Relaxed structures: Fm-3m Au(110) on F-43m CuBr(110)

2 cells of Au(110) on 1 of CuBr(110), with [001] along [1-10]; the film is strained by −3.3% and −3.3% in the plane and +5.5% along its normal. The learned potential PET-MAD placed the film on the substrate, for up to three pairs of terminations. DFT then relaxed up to 6 Å on each side of the interface, with the rest of the substrate held and the rest of the film rigid, and the same atoms of each slab alone.

The interface (Au16Br12Cu12), relaxed in r2SCAN+rVV10:
40
Lattice="3.9765 0 0 0 5.6236 0 0 0 50.4" pbc="T T F"
Br 0.022 3.847 7.616
Cu 2.013 3.304 8.881
Cu 0.018 5.019 9.659
Br 2.004 1.003 9.76
Cu 1.993 2.685 11.44
Br 0.005 4.041 11.863
Cu 0 0 13.694
Br 1.988 1.406 13.694
Cu 1.988 2.812 15.682
Br 0 4.218 15.682
Cu 0 0 17.67
Br 1.988 1.406 17.67
Cu 1.988 2.812 19.658
Br 0 4.218 19.658
Cu 0 0 21.647
Br 1.988 1.406 21.647
Cu 1.988 2.812 23.635
Br 0 4.218 23.635
Br 1.994 1.353 25.561
Cu 0.003 5.548 25.726
Cu 2.019 2.897 27.459
Br 0.029 4.214 27.685
Br 2.026 1.311 29.332
Cu 0.042 1.379 30.915
Au 2.03 2.8 32.098
Au 2.03 5.572 32.112
Au 0.042 4.184 33.516
Au 0.042 1.376 33.598
Au 2.03 2.793 35.153
Au 2.03 5.583 35.153
Au 0.042 1.377 36.647
Au 0.042 4.189 36.666
Au 2.03 2.783 38.199
Au 2.03 5.595 38.199
Au 0.042 1.379 39.726
Au 0.042 4.19 39.726
Au 2.031 2.782 41.338
Au 2.031 5.594 41.338
Au 0.046 1.375 42.752
Au 0.046 4.187 42.752

The strained slab of Fm-3m Au(110) alone (Au16), relaxed in r2SCAN+rVV10:
16
Lattice="3.9765 0 0 0 5.6236 0 0 0 24" pbc="T T F"
Au 2.03 2.785 6.707
Au 2.03 5.597 6.707
Au 0.042 1.379 8.12
Au 0.042 4.191 8.12
Au 2.03 2.785 9.719
Au 2.03 5.597 9.719
Au 0.041 1.379 11.226
Au 0.041 4.191 11.226
Au 2.029 2.785 12.78
Au 2.029 5.597 12.78
Au 0.041 1.38 14.306
Au 0.041 4.192 14.306
Au 2.031 2.783 15.918
Au 2.031 5.595 15.918
Au 0.045 1.377 17.332
Au 0.045 4.188 17.332
